Relaxed point defects in PtSi64 (R-3m)

Each is one defect in a periodic cell, named by the atoms that it adds and removes. Nearby atoms may have rearranged, and its site needn't be the most stable one. Unless it was free, the lattice is the bulk crystal's, which may come from another functional.

One interstitial Co atom (CoPtSi64, charge +3, atomic moments summing to 1.6 μB), relaxed in r2SCAN:
66
Lattice="7.7282 4.4619 6.3065 -7.7282 4.4619 6.3065 0 -8.9238 6.3065" pbc="T T T"
Si 0.013 -2.252 2.792
Si -1.959 1.115 2.835
Si 1.945 1.137 2.832
Si 0.002 -0.005 3.533
Si 0.023 -6.6 5.817
Si 5.691 3.287 5.809
Si 1.946 -3.329 5.885
Si -1.967 -3.249 5.875
Si -3.868 -0.001 5.929
Si 0.01 0.008 5.893
Si 3.867 0.002 5.925
Si -5.69 3.188 5.853
Si -1.903 3.352 5.925
Si 1.947 3.36 5.935
Co -1.954 -5.526 6.318
Si 1.926 -1.11 6.686
Si 0.017 2.227 6.69
Si 0.049 -4.395 6.792
Si -1.907 -1.067 6.754
Si -3.778 2.221 6.78
Si 3.842 2.214 6.756
Si 3.844 -4.469 9.025
Si -5.782 -1.103 9.031
Si 1.92 -1.119 9.039
Si 5.798 -1.104 9.038
Si -0.006 2.222 9.044
Si -1.946 5.567 9.035
Si -3.863 -4.461 9.084
Si 0.005 -4.461 9.14
Si -1.923 -1.115 9.104
Si -3.856 2.24 9.125
Si 3.869 2.241 9.101
Si 1.943 5.569 9.074
Si -3.872 -2.228 9.82
Si 3.867 -2.234 9.783
Si -5.789 1.101 9.847
Si 1.931 1.109 9.815
Si 5.799 1.116 9.835
Si -0.006 4.459 9.796
Si -1.939 -5.573 9.879
Si 1.953 -5.56 9.896
Si 0.012 -2.218 9.884
Si -1.918 1.117 9.876
Si -3.848 4.474 9.883
Si 3.849 4.458 9.888
Si 3.794 -2.244 12.132
Si -0.029 4.385 12.141
Si -3.834 -2.222 12.165
Si 0.001 -2.217 12.237
Si -1.933 1.105 12.23
Si 1.881 1.12 12.166
Pt 0.019 8.892 12.602
Si -1.93 -3.35 12.993
Si 1.915 -3.344 13.036
Si -3.875 -0.008 12.985
Si -0.008 -0.001 13.03
Si 3.802 0.077 13.044
Si -1.948 3.328 12.992
Si 1.943 3.348 12.989
Si -5.699 -3.27 13.11
Si 5.711 -3.321 13.107
Si 0.088 6.523 13.069
Si 0.005 0.001 15.39
Si -1.953 -1.121 16.087
Si 1.946 -1.133 16.129
Si 0.016 2.26 16.087

One interstitial Co atom (CoPtSi64, charge +1, atomic moments summing to 1.6 μB), loosely relaxed in r2SCAN:
66
Lattice="7.7282 4.4619 6.3065 -7.7282 4.4619 6.3065 0 -8.9238 6.3065" pbc="T T T"
Si 0.007 -2.242 2.796
Si -1.955 1.129 2.824
Si 1.957 1.145 2.824
Si 0.004 0.01 3.541
Si 0.074 -6.57 5.875
Si 1.943 -3.317 5.92
Si -1.964 -3.245 5.918
Si 0.008 0.024 5.905
Si 3.864 0.006 5.947
Si -5.663 3.268 5.907
Si 5.673 3.274 5.867
Si -1.921 3.36 5.942
Si 1.935 3.367 5.949
Si -3.858 0.004 5.954
Co -1.948 -5.536 6.359
Si 1.92 -1.095 6.707
Si 0.003 2.243 6.711
Si 0.035 -4.377 6.798
Si -1.909 -1.065 6.762
Si -3.798 2.214 6.796
Si 3.815 2.213 6.774
Si 3.849 -4.451 9.06
Si -3.865 -4.436 9.093
Si 0.006 -4.444 9.149
Si -5.789 -1.094 9.056
Si -1.921 -1.099 9.117
Si 1.923 -1.104 9.065
Si 5.799 -1.09 9.063
Si -3.858 2.245 9.143
Si -0.004 2.238 9.069
Si 3.863 2.251 9.119
Si -1.943 5.584 9.06
Si 1.945 5.586 9.091
Si 3.862 -2.217 9.825
Si -0.006 4.473 9.827
Si -1.943 -5.563 9.892
Si 1.944 -5.557 9.906
Si -3.869 -2.209 9.856
Si 0.007 -2.208 9.905
Si -5.799 1.114 9.877
Si -1.922 1.129 9.902
Si 1.924 1.121 9.852
Si 5.792 1.132 9.871
Si -3.854 4.48 9.902
Si 3.855 4.473 9.909
Si -3.822 -2.193 12.202
Si 3.791 -2.211 12.178
Si 1.884 1.133 12.205
Si -0.007 4.419 12.174
Si 0.001 -2.204 12.262
Si -1.93 1.125 12.26
Si -1.927 -3.339 13.016
Si 1.915 -3.335 13.049
Si -3.873 0.016 13.017
Si 3.798 0.09 13.048
Si -1.938 3.354 13.016
Si 1.935 3.356 13.01
Si -5.671 -3.288 13.097
Si 5.677 -3.35 13.091
Si -0.011 0.01 13.067
Si 0.021 6.562 13.068
Si 0.003 0.012 15.434
Si -1.964 -1.116 16.137
Si 0.008 2.274 16.141
Si 1.956 -1.12 16.174
Pt 0.002 -0.002 18.87

One interstitial Co atom (CoPtSi64, charge -1), loosely relaxed in r2SCAN:
66
Lattice="7.7282 4.4619 6.3065 -7.7282 4.4619 6.3065 0 -8.9238 6.3065" pbc="T T T"
Si 0.002 -2.257 2.748
Si -1.938 1.091 2.789
Si 1.959 1.128 2.776
Si 0.015 -0.015 3.52
Si -0.028 -6.509 5.896
Si -1.928 -3.359 5.906
Si 1.928 -3.342 5.899
Si -3.853 -0.027 5.938
Si -0.008 -0.01 5.884
Si 3.861 -0.013 5.924
Si 5.666 3.238 5.859
Si -5.647 3.34 5.906
Si -1.941 3.34 5.88
Si 1.934 3.367 5.933
Si -1.927 -1.148 6.709
Si 1.918 -1.115 6.683
Si -3.819 2.184 6.746
Si -0.007 2.228 6.663
Si 0.028 -4.365 6.808
Si 3.802 2.196 6.753
Co -1.935 -5.548 6.87
Si -3.841 -4.46 9.005
Si 3.861 -4.467 9.024
Si -5.793 -1.121 9.035
Si 1.937 -1.124 9.044
Si 5.806 -1.105 9.038
Si 0.003 2.228 9.029
Si -1.938 5.559 9.021
Si 0.038 -4.444 9.137
Si -1.914 -1.117 9.073
Si -3.858 2.224 9.104
Si 3.877 2.233 9.101
Si 1.961 5.586 9.054
Si -1.922 -5.592 9.816
Si -3.859 -2.24 9.817
Si 3.874 -2.237 9.806
Si -5.805 1.096 9.849
Si 1.926 1.107 9.831
Si 0.009 4.465 9.799
Si 1.958 -5.578 9.887
Si 0.012 -2.216 9.896
Si -1.918 1.112 9.869
Si 5.803 1.109 9.866
Si -3.858 4.462 9.871
Si 3.861 4.46 9.893
Si 3.87 -2.175 12.146
Si -3.837 -2.214 12.173
Si -1.921 1.116 12.233
Si 1.902 1.127 12.195
Si 0.011 4.445 12.157
Si 0.015 -2.219 12.252
Si -1.931 -3.359 12.971
Si -5.721 -3.28 13.045
Si 1.974 -3.315 12.998
Si -3.869 0.003 12.976
Si -0.001 0.001 13.047
Si 3.798 0.037 12.965
Si 1.924 3.345 12.989
Si -1.922 3.353 12.989
Si -0.015 6.61 13.015
Si 5.645 -3.376 13.083
Si 0.008 0.007 15.422
Si -1.965 -1.15 16.115
Si 1.984 -1.116 16.156
Si 0.001 2.265 16.156
Pt -0.048 0.042 18.644

One interstitial Co atom (CoPtSi64, charge -3), loosely relaxed in r2SCAN:
66
Lattice="7.7282 4.4619 6.3065 -7.7282 4.4619 6.3065 0 -8.9238 6.3065" pbc="T T T"
Si 0.001 -2.252 2.759
Si -1.94 1.115 2.788
Si 1.957 1.133 2.797
Si -0.001 -0.009 3.546
Si -0.031 -6.506 5.897
Si -1.933 -3.372 5.928
Si 1.92 -3.347 5.919
Si -3.85 -0.024 5.944
Si -0.016 -0.005 5.915
Si 3.86 -0.018 5.939
Si -5.654 3.305 5.909
Si -1.912 3.35 5.895
Si 5.676 3.251 5.864
Si 1.932 3.368 5.951
Si -1.941 -1.16 6.733
Si 1.91 -1.115 6.703
Si -0.002 2.229 6.702
Co -1.961 -5.583 6.808
Si 0.01 -4.379 6.846
Si -3.808 2.188 6.761
Si 3.802 2.194 6.772
Si -3.852 -4.455 9.045
Si 3.855 -4.468 9.037
Si -5.797 -1.116 9.043
Si -1.945 5.558 9.025
Si -1.923 -1.12 9.101
Si 1.936 -1.117 9.059
Si 5.808 -1.1 9.05
Si -3.852 2.227 9.12
Si 0.001 2.226 9.051
Si 3.881 2.24 9.123
Si 1.973 5.592 9.057
Si 0.044 -4.428 9.177
Si -1.93 -5.577 9.812
Si 3.866 -2.238 9.828
Si 0.007 4.469 9.814
Si 1.956 -5.573 9.92
Si -3.883 -2.242 9.86
Si 0.016 -2.207 9.928
Si -5.812 1.099 9.864
Si -1.924 1.115 9.894
Si 1.921 1.112 9.855
Si 5.804 1.117 9.889
Si -3.86 4.461 9.893
Si 3.869 4.47 9.909
Si -3.836 -2.22 12.217
Si 3.869 -2.175 12.17
Si -1.925 1.111 12.246
Si 1.905 1.122 12.217
Si 0.021 4.451 12.178
Si 0.015 -2.221 12.263
Si -1.926 -3.356 12.998
Si 1.966 -3.318 13.002
Si -3.873 -0.001 13.001
Si 3.791 0.042 13.028
Si -1.923 3.35 12.998
Si 1.93 3.347 13.006
Si -0.008 6.619 13.034
Si 5.661 -3.393 13.092
Si -5.732 -3.295 13.07
Si -0.016 -0.008 13.075
Si 0.009 0.006 15.464
Si -1.975 -1.156 16.121
Si 1.977 -1.123 16.183
Si 0.002 2.266 16.172
Pt -0.022 0.051 18.606

One interstitial Co atom (CoPtSi64, charge -2, atomic moments summing to 0.3 μB), loosely relaxed in r2SCAN:
66
Lattice="7.7282 4.4619 6.3065 -7.7282 4.4619 6.3065 0 -8.9238 6.3065" pbc="T T T"
Si 0.003 -2.258 2.745
Si -1.94 1.099 2.783
Si 1.958 1.131 2.779
Si 0.008 -0.015 3.523
Si 5.674 3.242 5.849
Si -0.03 -6.508 5.89
Si -1.929 -3.364 5.909
Si 1.927 -3.344 5.9
Si -3.853 -0.023 5.934
Si -0.008 -0.007 5.89
Si 3.862 -0.014 5.92
Si -5.649 3.328 5.895
Si -1.926 3.345 5.878
Si 1.933 3.366 5.933
Si -1.933 -1.151 6.708
Si 1.917 -1.115 6.685
Si -3.814 2.19 6.745
Si -0.005 2.228 6.674
Co -1.944 -5.555 6.846
Si 0.023 -4.37 6.817
Si 3.805 2.197 6.753
Si -3.842 -4.46 9.009
Si 3.861 -4.468 9.022
Si -5.795 -1.122 9.031
Si 1.937 -1.122 9.043
Si 5.809 -1.102 9.037
Si 0.003 2.226 9.03
Si -1.938 5.557 9.013
Si 1.967 5.589 9.046
Si 0.041 -4.438 9.146
Si -1.917 -1.122 9.074
Si -3.854 2.225 9.103
Si 3.879 2.236 9.102
Si -1.926 -5.586 9.805
Si -3.869 -2.244 9.826
Si 3.872 -2.238 9.808
Si -5.806 1.095 9.848
Si 1.924 1.109 9.832
Si 0.01 4.466 9.797
Si 1.959 -5.575 9.895
Si 0.014 -2.213 9.904
Si -1.919 1.11 9.869
Si 5.803 1.113 9.869
Si -3.858 4.462 9.871
Si 3.863 4.464 9.894
Si 3.871 -2.176 12.15
Si -3.836 -2.216 12.183
Si 0.014 -2.22 12.25
Si -1.923 1.115 12.227
Si 1.903 1.127 12.194
Si 0.016 4.448 12.159
Si -1.929 -3.358 12.975
Si -5.725 -3.286 13.049
Si 1.969 -3.318 12.99
Si -3.869 0.002 12.979
Si -0.008 -0.001 13.049
Si 3.793 0.038 12.982
Si 1.926 3.346 12.989
Si -1.923 3.352 12.986
Si -0.012 6.612 13.016
Si 5.652 -3.379 13.083
Si 0.012 0.005 15.429
Si -1.966 -1.155 16.107
Si 1.984 -1.119 16.159
Si 0.001 2.262 16.157
Pt -0.038 0.045 18.635

One interstitial Co atom (CoPtSi64, atomic moments summing to 0.8 μB), loosely relaxed in r2SCAN:
66
Lattice="7.7282 4.4619 6.3065 -7.7282 4.4619 6.3065 0 -8.9238 6.3065" pbc="T T T"
Si 0.01 -2.256 2.76
Si -1.952 1.094 2.813
Si 1.951 1.134 2.781
Si 0.011 -0.011 3.516
Si 5.671 3.246 5.846
Si -0.005 -6.549 5.852
Si 1.932 -3.352 5.902
Si -1.954 -3.323 5.876
Si -3.859 -0.014 5.94
Si 0.009 -0.002 5.88
Si 3.86 -0.011 5.918
Si -5.662 3.301 5.887
Si -1.93 3.349 5.914
Si 1.932 3.37 5.927
Co -1.922 -5.55 6.708
Si -1.913 -1.119 6.705
Si 1.922 -1.124 6.68
Si 0 2.228 6.673
Si 3.803 2.198 6.744
Si 0.01 -4.379 6.808
Si -3.815 2.203 6.761
Si 3.852 -4.467 9.032
Si -5.791 -1.116 9.033
Si 1.925 -1.116 9.039
Si 5.804 -1.099 9.034
Si 0.002 2.225 9.035
Si -1.938 5.564 9.03
Si 1.957 5.572 9.045
Si -3.865 -4.448 9.063
Si 0.017 -4.446 9.144
Si -1.914 -1.113 9.067
Si -3.858 2.227 9.113
Si 3.864 2.235 9.092
Si -3.859 -2.22 9.827
Si 3.869 -2.23 9.786
Si 1.926 1.107 9.837
Si 5.798 1.121 9.841
Si 0.007 4.462 9.798
Si -1.939 -5.582 9.855
Si 1.947 -5.572 9.884
Si 0.009 -2.214 9.889
Si -5.8 1.096 9.854
Si -1.917 1.112 9.868
Si -3.859 4.465 9.868
Si 3.853 4.455 9.897
Si 3.891 -2.191 12.135
Si -3.824 -2.207 12.175
Si 0.019 -2.221 12.244
Si -1.925 1.118 12.229
Si 1.902 1.104 12.194
Si 0.008 4.416 12.15
Si -1.923 -3.346 12.984
Si 1.975 -3.315 12.995
Si -5.725 -3.242 13.048
Si -3.864 0.002 12.988
Si -0.01 -0.004 13.041
Si 3.822 0.069 13.026
Si -1.93 3.349 12.987
Si 1.938 3.335 12.987
Si 0.01 6.569 13.034
Si 5.676 -3.381 13.105
Si 0.007 -0.001 15.409
Si -1.964 -1.135 16.109
Si 1.962 -1.138 16.149
Si 0.006 2.26 16.124
Pt -0.029 0 18.745

One interstitial Co atom (CoPtSi64, charge +2, atomic moments summing to 1.1 μB), loosely relaxed in r2SCAN:
66
Lattice="7.7282 4.4619 6.3065 -7.7282 4.4619 6.3065 0 -8.9238 6.3065" pbc="T T T"
Si 0.019 -2.261 2.789
Si -1.95 1.121 2.829
Si 1.944 1.139 2.818
Si 0.005 -0.009 3.534
Si 0.016 -6.6 5.821
Si 5.685 3.298 5.822
Si 1.945 -3.332 5.901
Si -1.981 -3.249 5.882
Si -3.865 -0.003 5.928
Si 0.021 0.011 5.893
Si 3.863 0.001 5.913
Si -5.687 3.184 5.856
Si -1.903 3.357 5.932
Si 1.946 3.358 5.926
Co -1.956 -5.53 6.327
Si -1.897 -1.067 6.745
Si 1.929 -1.111 6.693
Si 0.016 2.23 6.69
Si 3.837 2.211 6.746
Si 0.039 -4.406 6.779
Si -3.779 2.221 6.781
Si 3.847 -4.464 9.035
Si -5.787 -1.108 9.036
Si 1.926 -1.118 9.048
Si 5.797 -1.1 9.021
Si -0.001 2.221 9.043
Si -1.941 5.572 9.044
Si -3.86 -4.453 9.079
Si 0.001 -4.463 9.128
Si -1.925 -1.116 9.095
Si -3.858 2.233 9.123
Si 3.868 2.241 9.089
Si 1.949 5.566 9.055
Si -3.871 -2.226 9.834
Si 3.874 -2.23 9.796
Si 1.933 1.11 9.825
Si 5.793 1.117 9.838
Si 0 4.459 9.797
Si -1.941 -5.571 9.89
Si 1.948 -5.561 9.89
Si 0.008 -2.221 9.877
Si -5.79 1.097 9.864
Si -1.918 1.115 9.873
Si -3.853 4.472 9.872
Si 3.855 4.46 9.884
Si 3.806 -2.241 12.147
Si -0.029 4.386 12.139
Si -3.829 -2.216 12.177
Si -0.002 -2.218 12.23
Si -1.936 1.105 12.226
Si 1.876 1.109 12.174
Pt 0.022 8.891 12.603
Si -1.928 -3.346 13.004
Si 1.914 -3.344 13.019
Si -3.874 -0.004 12.997
Si -0.018 -0.006 13.031
Si 3.809 0.094 13.037
Si -1.953 3.33 12.981
Si 1.939 3.344 12.992
Si -5.706 -3.254 13.096
Si 5.712 -3.322 13.102
Si 0.092 6.52 13.064
Si 0.01 -0.003 15.39
Si -1.953 -1.117 16.1
Si 1.954 -1.144 16.131
Si 0.003 2.256 16.091
